Relaxed point defects in CdGa35N36 (P3m1)

Each is one defect in a periodic cell, named by the atoms that it adds and removes. Nearby atoms may have rearranged, and its site needn't be the most stable one. Unless it was free, the lattice is the bulk crystal's, which may come from another functional.

One N vacancy (CdGa35N35), relaxed in r2SCAN:
71
Lattice="4.7873 8.2919 0 4.7873 -8.2919 0 0 -16.5838 -10.4166" pbc="T T T"
Ga 3.211 -22.135 -10.411
Ga 6.363 -22.092 -10.41
Ga 4.783 -19.345 -10.407
Ga 7.952 -19.34 -10.41
Ga 3.211 -16.558 -10.382
Ga 6.413 -16.589 -10.411
Ga 4.796 -13.825 -10.401
Ga 6.371 -11.086 -10.382
N 4.787 -19.348 -8.448
N 3.193 -16.589 -8.435
N 6.388 -16.586 -8.449
N 1.597 -13.817 -8.447
N 4.789 -13.821 -8.445
N 7.983 -13.823 -8.449
N 3.19 -11.058 -8.447
N 6.388 -11.054 -8.435
N 4.816 -8.308 -8.328
Ga 4.801 -17.509 -7.803
Ga 3.186 -14.733 -7.803
Ga 6.389 -14.745 -7.808
Ga 1.596 -11.978 -7.806
Ga 4.778 -11.977 -7.803
Ga 7.989 -11.987 -7.803
Ga 3.21 -9.208 -7.81
Ga 6.385 -9.215 -7.752
Ga 4.792 -6.468 -7.81
N 4.783 -17.504 -5.842
N 3.191 -14.741 -5.842
N 6.379 -14.739 -5.847
N 1.59 -11.974 -5.847
N 4.787 -11.976 -5.842
N 7.976 -11.974 -5.842
N 3.178 -9.217 -5.835
N 6.394 -9.219 -5.795
N 4.784 -6.436 -5.835
Ga 4.787 -13.82 -5.2
Ga 3.185 -11.055 -5.204
Ga 6.382 -11.065 -5.198
Ga 1.591 -8.289 -5.203
Ga 4.773 -8.284 -5.223
Ga 7.986 -8.286 -5.198
Ga 3.187 -5.526 -5.203
Ga 6.379 -5.522 -5.204
Ga 4.786 -2.763 -5.198
N 6.386 -5.519 -3.253
N 7.973 -2.771 -3.253
N 4.761 -8.277 -3.243
N 3.171 -5.513 -3.249
N 1.586 -2.759 -3.221
N 4.778 -2.759 -3.235
N 3.182 0.007 -3.221
N 6.36 0.01 -3.249
N 4.781 2.767 -3.237
Ga 6.36 -9.2 -2.684
Ga 4.768 -11.976 -2.594
Ga 3.157 -9.222 -2.599
Ga 1.591 -6.447 -2.594
Ga 4.778 -6.415 -2.599
Ga 7.969 -6.433 -2.594
Ga 3.188 -3.683 -2.587
Ga 6.379 -3.683 -2.593
Ga 4.784 -0.92 -2.587
N 4.801 -6.347 -0.687
N 7.897 -0.984 -0.687
N 3.17 -3.662 -0.628
N 6.372 -3.679 -0.637
N 4.757 -0.914 -0.628
N 3.185 1.849 -0.632
N 6.382 1.843 -0.635
N 4.779 4.609 -0.632
Cd 0.353 -0.204 -0.133
